Relaxed surfaces of P2O5 (P321)

Miller indices refer to the conventional cell with roughly a = 4.5 Å, c = 7.9 Å. A slab's termination, or an adsorbate's site, needn't be the most stable one. Unless it was free, the lattice is the bulk crystal's, which may come from another functional.

A (0001) slab (40 O and 16 P atoms), relaxed in r2SCAN:
56
Lattice="4.5473 0 0 0 7.8761 0 0 0 29.3254" pbc="T T F"
O 1.897 6.375 6.594
O 2.088 1.916 7.041
O 4.274 4.994 7.284
P 1.044 5.582 7.449
P 2.659 1.674 8.333
O 3.827 0.572 8.356
O 1.849 4.478 8.386
O 0.967 6.68 8.938
O 3.362 2.786 9.21
P 0.397 0.101 9.336
O 1.556 1.157 9.441
P 2.767 4.254 9.576
O 3.74 5.181 10.109
O 4.232 0.114 10.703
O 1.726 3.842 10.741
P 4.215 0.018 12.311
P 1.88 3.927 12.305
O 2.768 7.62 12.631
O 0.164 1.389 12.7
O 2.846 2.824 12.698
O 2.4 5.296 12.707
O 0.588 6.749 12.666
O 0.452 3.705 12.763
P 4.186 2.643 13.848
P 1.911 6.543 13.818
O 1.387 0.001 14.612
O 3.311 1.517 14.645
O 3.305 6.36 14.65
O 1.037 2.421 14.681
O 3.661 3.937 14.713
O 1.031 5.455 14.676
P 1.912 1.295 15.478
P 4.184 5.271 15.507
O 2.726 0.234 16.563
O 0.572 1.114 16.627
O 2.437 2.549 16.625
O 0.127 6.518 16.618
O 0.494 4.194 16.694
O 2.862 5.065 16.659
P 4.154 0.011 17.02
P 1.941 3.921 17.014
O 4 0.096 18.584
O 1.959 3.824 18.623
O 1.467 6.634 19.216
P 0.494 7.561 19.75
O 3.829 2.781 19.884
P 2.671 3.837 19.99
O 1.089 1.152 20.115
O 3.241 5.134 20.387
O 4.123 7.336 20.939
P 0.385 2.264 20.993
O 1.553 3.366 20.969
P 3.318 6.232 21.876
O 2.001 6.821 22.041
O 4.362 2.022 22.285
O 4.171 5.439 22.732

A (0001) slab (20 O and 8 P atoms), relaxed in r2SCAN with the first 10 atoms held:
28
Lattice="4.5473 0 0 -2.2736 3.938 0 0 0 27.7613" pbc="T T F"
O 3.105 0.246 11.144
O 0.935 1.126 11.144
O 2.781 2.565 11.144
P 0 0 11.534
O 0 0 13.099
P 0 0 14.663
O 0.508 1.373 15.053
O -1.339 2.812 15.053
O 0.831 3.692 15.053
P 0 2.625 16.19
P 0 0 6.786
O 0.536 1.374 7.207
O -1.351 2.787 7.207
O 0.816 3.715 7.207
P 0 2.625 8.365
O 1.747 0.003 9.177
O 3.671 1.512 9.177
O 1.402 2.424 9.177
P 2.274 1.313 10.03
O 1.766 0.005 17.003
O 3.661 1.527 17.003
O 1.395 2.407 17.003
P 2.274 1.313 17.904
O 3.121 0.255 18.952
O 0.934 1.108 18.952
O 2.766 2.575 18.952
P 0 0 19.501
O 0 0 20.989
